Relaxed structures: Pm-3m MgAu(100) on P4/nmm PbBrF(001)

8 cells of MgAu(100) on 5 of PbBrF(001), with [01-1] along [120]; the film is strained by +1.4% and +1.4% in the plane and −1.9% along its normal. The learned potential PET-MAD placed the film on the substrate, for up to three pairs of terminations. DFT then relaxed up to 6 Å on each side of the interface, with the rest of the substrate held and the rest of the film rigid, and the same atoms of each slab alone.

The interface (32 Au, 30 Br, 30 F, 32 Mg and 30 Pb atoms), relaxed in r2SCAN+rVV10:
154
Lattice="4.1742 8.3485 0 -8.3485 4.1742 0 0 0 48" pbc="T T F"
Br -6.257 4.18 6.725
Br -2.083 4.18 6.725
Br -6.257 8.354 6.725
Br -2.083 8.354 6.725
Br 2.091 8.354 6.725
Pb -0.005 2.081 8.001
Pb -4.179 6.255 8.001
Pb -0.005 6.255 8.001
Pb -4.179 10.43 8.001
Pb -0.005 10.43 8.001
F 0.002 0.003 9.466
F -2.082 2.089 9.463
F -4.172 4.177 9.466
F 0.002 4.177 9.466
F -6.256 6.263 9.463
F -2.082 6.263 9.463
F 2.092 6.263 9.463
F -4.172 8.352 9.466
F 0.002 8.352 9.466
F -2.082 10.438 9.463
Pb -6.261 4.176 10.922
Pb -2.087 4.176 10.922
Pb 2.087 4.176 10.922
Pb -2.087 8.35 10.922
Pb 2.087 8.35 10.922
Br -4.174 2.087 12.134
Br 0 2.087 12.134
Br -4.174 6.261 12.134
Br 0 6.261 12.134
Br -4.174 10.436 12.134
Br -6.261 4.174 14.394
Br -2.087 4.174 14.394
Br 2.087 4.174 14.394
Br -2.087 8.348 14.394
Br 2.087 8.348 14.394
Pb -4.174 2.087 15.586
Pb 0 2.087 15.586
Pb -4.174 6.261 15.586
Pb 0 6.261 15.586
Pb -4.174 10.436 15.586
F 0 0 17.038
F -2.087 2.087 17.038
F -4.174 4.174 17.038
F 0 4.174 17.038
F -6.261 6.261 17.038
F -2.087 6.261 17.038
F 2.087 6.261 17.038
F -4.174 8.348 17.038
F 0 8.348 17.038
F -2.087 10.436 17.038
Pb -6.261 4.174 18.491
Pb -2.087 4.174 18.491
Pb 2.087 4.174 18.491
Pb -2.087 8.348 18.491
Pb 2.087 8.348 18.491
Br -4.174 2.087 19.683
Br 0 2.087 19.683
Br -4.174 6.261 19.683
Br 0 6.261 19.683
Br -4.174 10.436 19.683
Br -6.261 4.174 21.943
Br -2.087 4.174 21.943
Br 2.087 4.174 21.943
Br -2.087 8.348 21.943
Br 2.087 8.348 21.943
Pb -0.01 10.405 23.038
Pb 0.08 2.132 23.089
Pb 0.074 6.25 23.186
Pb -4.179 6.331 23.182
Pb -4.205 10.383 23.217
F -0.098 4.146 24.534
F -6.253 6.12 24.512
F -4.027 8.379 24.484
F 0.096 8.37 24.507
F -2.11 2.053 24.64
F 2.1 6.403 24.593
F -0.03 0.092 24.749
F -4.18 4.134 24.718
F -2.137 6.216 24.765
F -2.2 10.601 24.766
Pb -1.949 4.083 25.882
Pb -6.267 4.294 25.917
Pb 1.992 8.324 25.935
Pb -2.248 8.32 26.142
Br -0.123 10.121 27.698
Br -0.346 2.2 27.768
Pb -4.832 8.015 27.835
Br -4.253 11.091 27.817
Br -0.196 6.256 27.895
Br -3.925 5.168 28.206
Mg -2.107 5.726 30.235
Mg -1.005 2.497 30.264
Mg 0.961 6.665 30.275
Mg -3.22 8.75 30.263
Mg -0.026 9.856 30.276
Mg -4.167 11.922 30.297
Mg -5.203 4.61 30.425
Mg -6.229 7.783 30.367
Au 2.056 8.764 31.691
Au -3.057 3.572 31.781
Au -0.05 4.594 31.765
Au -7.288 5.67 31.782
Au -1.09 7.785 31.765
Au -5.267 9.915 31.83
Au -2.12 10.832 31.753
Au -4.16 6.667 31.915
Mg -1.038 2.486 33.391
Mg -5.211 4.576 33.427
Mg -2.071 5.673 33.407
Mg 0.988 6.713 33.388
Mg -6.267 7.772 33.41
Mg -3.178 8.809 33.403
Mg 0.002 9.848 33.377
Mg -4.178 11.948 33.398
Au -3.111 3.575 34.944
Au -0.009 4.601 34.94
Au -7.29 5.674 34.945
Au 2.065 8.776 34.932
Au -2.102 10.858 34.941
Au -4.182 6.693 34.987
Au -1.069 7.781 34.951
Au -5.245 9.867 34.969
Mg -1.053 2.533 36.544
Mg -5.227 4.62 36.544
Mg -2.096 5.664 36.544
Mg 1.034 6.707 36.544
Mg -6.271 7.751 36.544
Mg -3.14 8.795 36.544
Mg -0.009 9.838 36.544
Mg -4.184 11.925 36.544
Au -3.14 3.578 38.113
Au -0.01 4.622 38.113
Au -7.315 5.666 38.113
Au -4.184 6.709 38.113
Au -1.053 7.753 38.113
Au 2.077 8.796 38.113
Au -5.228 9.84 38.113
Au -2.097 10.883 38.113
Mg -1.057 2.532 39.804
Mg -5.232 4.619 39.804
Mg -2.101 5.662 39.804
Mg 1.03 6.706 39.804
Mg -6.275 7.75 39.804
Mg -3.145 8.793 39.804
Mg -0.014 9.837 39.804
Mg -4.188 11.924 39.804
Au -3.145 3.575 41.221
Au -0.015 4.618 41.221
Au -7.32 5.662 41.221
Au -4.189 6.705 41.221
Au -1.058 7.749 41.221
Au 2.072 8.792 41.221
Au -5.233 9.836 41.221
Au -2.102 10.88 41.221

The strained slab of Pm-3m MgAu(100) alone (32 Au and 32 Mg atoms), relaxed in r2SCAN+rVV10:
64
Lattice="4.1742 8.3485 0 -8.3485 4.1742 0 0 0 24" pbc="T T F"
Mg -1.045 2.557 6.576
Mg -5.219 4.644 6.576
Mg -2.088 5.687 6.576
Mg 1.042 6.731 6.576
Mg -6.263 7.774 6.576
Mg -3.132 8.818 6.576
Mg -0.001 9.861 6.576
Mg -4.176 11.949 6.576
Au -3.132 3.6 8.014
Au -0.001 4.643 8.014
Au -7.306 5.687 8.014
Au -4.175 6.731 8.014
Au -1.045 7.774 8.014
Au 2.086 8.818 8.014
Au -5.219 9.861 8.014
Au -2.088 10.905 8.014
Mg -1.044 2.556 9.643
Mg -5.218 4.643 9.643
Mg -2.088 5.686 9.643
Mg 1.043 6.73 9.643
Mg -6.262 7.774 9.643
Mg -3.131 8.817 9.643
Mg 0 9.861 9.643
Mg -4.175 11.948 9.643
Au -3.131 3.599 11.212
Au 0 4.642 11.212
Au -7.305 5.686 11.212
Au -4.174 6.729 11.212
Au -1.044 7.773 11.212
Au 2.087 8.817 11.212
Au -5.218 9.86 11.212
Au -2.087 10.904 11.212
Mg -1.043 2.554 12.8
Mg -5.217 4.642 12.8
Mg -2.086 5.685 12.8
Mg 1.044 6.729 12.8
Mg -6.26 7.772 12.8
Mg -3.13 8.816 12.8
Mg 0.001 9.859 12.8
Mg -4.173 11.947 12.8
Au -3.13 3.6 14.369
Au 0.001 4.643 14.369
Au -7.304 5.687 14.369
Au -4.174 6.73 14.369
Au -1.043 7.774 14.369
Au 2.088 8.817 14.369
Au -5.217 9.861 14.369
Au -2.087 10.905 14.369
Mg -1.047 2.553 16.06
Mg -5.221 4.64 16.06
Mg -2.091 5.684 16.06
Mg 1.04 6.727 16.06
Mg -6.265 7.771 16.06
Mg -3.134 8.814 16.06
Mg -0.004 9.858 16.06
Mg -4.178 11.945 16.06
Au -3.135 3.596 17.476
Au -0.004 4.639 17.476
Au -7.309 5.683 17.476
Au -4.179 6.726 17.476
Au -1.048 7.77 17.476
Au 2.083 8.814 17.476
Au -5.222 9.857 17.476
Au -2.092 10.901 17.476

The interface (32 Au, 30 Br, 30 F, 32 Mg and 30 Pb atoms), relaxed in r2SCAN+rVV10:
154
Lattice="4.1742 8.3485 0 -8.3485 4.1742 0 0 0 48" pbc="T T F"
Br -6.257 4.18 6.955
Br -2.083 4.18 6.955
Br -6.257 8.354 6.955
Br -2.083 8.354 6.955
Br 2.091 8.354 6.955
Pb -0.005 2.081 8.231
Pb -4.179 6.255 8.231
Pb -0.005 6.255 8.231
Pb -4.179 10.43 8.231
Pb -0.005 10.43 8.231
F 0.002 0.003 9.695
F -2.082 2.089 9.693
F -4.172 4.177 9.695
F 0.002 4.177 9.695
F -6.256 6.263 9.693
F -2.082 6.263 9.693
F 2.092 6.263 9.693
F -4.172 8.352 9.695
F 0.002 8.352 9.695
F -2.082 10.438 9.693
Pb -6.261 4.176 11.152
Pb -2.087 4.176 11.152
Pb 2.087 4.176 11.152
Pb -2.087 8.35 11.152
Pb 2.087 8.35 11.152
Br -4.174 2.087 12.363
Br 0 2.087 12.363
Br -4.174 6.261 12.363
Br 0 6.261 12.363
Br -4.174 10.436 12.363
Br -6.261 4.174 14.624
Br -2.087 4.174 14.624
Br 2.087 4.174 14.624
Br -2.087 8.348 14.624
Br 2.087 8.348 14.624
Pb -4.174 2.087 15.816
Pb 0 2.087 15.816
Pb -4.174 6.261 15.816
Pb 0 6.261 15.816
Pb -4.174 10.436 15.816
F 0 0 17.268
F -2.087 2.087 17.268
F -4.174 4.174 17.268
F 0 4.174 17.268
F -6.261 6.261 17.268
F -2.087 6.261 17.268
F 2.087 6.261 17.268
F -4.174 8.348 17.268
F 0 8.348 17.268
F -2.087 10.436 17.268
Pb -6.261 4.174 18.721
Pb -2.087 4.174 18.721
Pb 2.087 4.174 18.721
Pb -2.087 8.348 18.721
Pb 2.087 8.348 18.721
Br -4.174 2.087 19.913
Br 0 2.087 19.913
Br -4.174 6.261 19.913
Br 0 6.261 19.913
Br -4.174 10.436 19.913
Br -6.261 4.174 22.173
Br -2.087 4.174 22.173
Br 2.087 4.174 22.173
Br -2.087 8.348 22.173
Br 2.087 8.348 22.173
Pb 0.003 6.26 23.232
Pb 0.039 2.035 23.385
Pb -4.209 2.133 23.392
Pb -4.221 6.222 23.389
Pb -4.123 10.47 23.388
F -2.079 2.08 24.847
F -4.059 4.181 24.789
F -0.014 4.189 24.816
F 2.069 6.235 24.819
F -2.06 6.275 24.813
F -6.268 6.371 24.789
F -4.174 8.347 24.846
F 0.03 8.318 24.815
F 4.062 8.34 24.785
F -2.078 10.319 24.785
Pb 2.06 4.134 26.147
Pb -2.115 4.2 26.147
Pb -2.05 8.379 26.15
Pb 2.128 8.312 26.151
Pb -6.247 4.171 27.21
Br -4.067 6.29 27.539
Br 0.001 6.25 27.489
Br 0.037 10.337 27.522
Br -4.246 10.398 27.532
Br -0.026 2.17 27.56
Au -2.018 1.903 30.067
Au 1.432 3.127 30.098
Au -6.139 4.088 30.053
Au -2.915 4.782 30.096
Au 3.059 7.406 30.081
Au -4.021 8.212 30.064
Au -1.191 9.096 30.069
Au 0.172 6.069 30.202
Mg 0.14 0.965 31.49
Mg -4.112 2.886 31.526
Mg -0.861 3.934 31.533
Mg -5.009 6.093 31.531
Mg -2.022 7.055 31.526
Mg -3.082 10.342 31.485
Mg 2.309 5.127 31.57
Mg 1.066 8.263 31.565
Au -6.144 4.026 33.122
Au 1.175 2.94 33.21
Au -3.025 5.043 33.223
Au 0.118 6.092 33.168
Au 3.285 7.18 33.2
Au -0.961 9.249 33.217
Au -1.961 1.933 33.254
Au -4.022 8.191 33.254
Mg 2.209 5.067 34.744
Mg 1.156 8.18 34.748
Mg 0.143 0.882 34.769
Mg -4.074 2.973 34.763
Mg -0.906 4.022 34.754
Mg -5.097 6.087 34.765
Mg -1.948 7.128 34.757
Mg -3.007 10.305 34.766
Au -1.961 1.927 36.358
Au 1.17 2.971 36.358
Au -6.135 4.015 36.358
Au -3.005 5.058 36.358
Au 0.126 6.102 36.358
Au 3.257 7.145 36.358
Au -4.048 8.189 36.358
Au -0.917 9.232 36.358
Mg 0.124 0.885 37.924
Mg -4.05 2.973 37.924
Mg -0.919 4.016 37.924
Mg 2.212 5.06 37.924
Mg -5.093 6.103 37.924
Mg -1.963 7.147 37.924
Mg 1.168 8.19 37.924
Mg -3.006 10.277 37.924
Au -1.963 1.929 39.6
Au 1.168 2.972 39.6
Au -6.137 4.016 39.6
Au -3.007 5.059 39.6
Au 0.124 6.103 39.6
Au 3.255 7.146 39.6
Au -4.05 8.19 39.6
Au -0.92 9.233 39.6
Mg 0.121 0.887 41.029
Mg -4.054 2.974 41.029
Mg -0.923 4.017 41.029
Mg 2.208 5.061 41.029
Mg -5.097 6.104 41.029
Mg -1.966 7.148 41.029
Mg 1.164 8.191 41.029
Mg -3.01 10.279 41.029

The strained slab of Pm-3m MgAu(100) alone (32 Au and 32 Mg atoms), relaxed in r2SCAN+rVV10:
64
Lattice="4.1742 8.3485 0 -8.3485 4.1742 0 0 0 24" pbc="T T F"
Au -2.132 1.984 6.581
Au 1.273 3.13 6.579
Au -5.959 3.922 6.58
Au -3.095 4.875 6.579
Au 0.315 6.005 6.579
Au 3.178 6.973 6.582
Au -4.206 8.256 6.581
Au -0.824 9.382 6.581
Mg 0.136 0.876 7.718
Mg -1.951 7.125 7.714
Mg -0.912 3.998 7.951
Mg -5.084 6.089 7.978
Mg 1.176 8.172 7.98
Mg -2.996 10.263 7.962
Mg -4.043 2.956 8.202
Mg 2.227 5.046 8.203
Au -1.866 1.875 9.671
Au 1.131 2.875 9.668
Au -6.212 4.04 9.674
Au -2.948 5.126 9.668
Au 0.045 6.123 9.669
Au 3.314 7.216 9.671
Au -3.951 8.134 9.672
Au -0.955 9.133 9.67
Mg -4.038 2.956 11.204
Mg -0.908 3.999 11.212
Mg 2.223 5.043 11.203
Mg -5.082 6.087 11.208
Mg 1.179 8.172 11.207
Mg -2.994 10.261 11.213
Mg 0.136 0.871 11.27
Mg -1.951 7.129 11.27
Au -1.95 1.911 12.814
Au 1.181 2.955 12.814
Au -6.124 3.998 12.814
Au -2.994 5.042 12.814
Au 0.137 6.086 12.814
Au 3.268 7.129 12.814
Au -4.037 8.173 12.814
Au -0.907 9.216 12.814
Mg 0.135 0.869 14.38
Mg -4.039 2.957 14.38
Mg -0.908 4 14.38
Mg 2.223 5.044 14.38
Mg -5.082 6.087 14.38
Mg -1.952 7.131 14.38
Mg 1.179 8.174 14.38
Mg -2.995 10.261 14.38
Au -1.952 1.912 16.056
Au 1.178 2.956 16.056
Au -6.127 4 16.056
Au -2.996 5.043 16.056
Au 0.135 6.087 16.056
Au 3.266 7.13 16.056
Au -4.039 8.174 16.056
Au -0.909 9.217 16.056
Mg 0.132 0.87 17.485
Mg -4.043 2.958 17.485
Mg -0.912 4.001 17.485
Mg 2.219 5.045 17.485
Mg -5.086 6.088 17.485
Mg -1.956 7.132 17.485
Mg 1.175 8.175 17.485
Mg -2.999 10.263 17.485
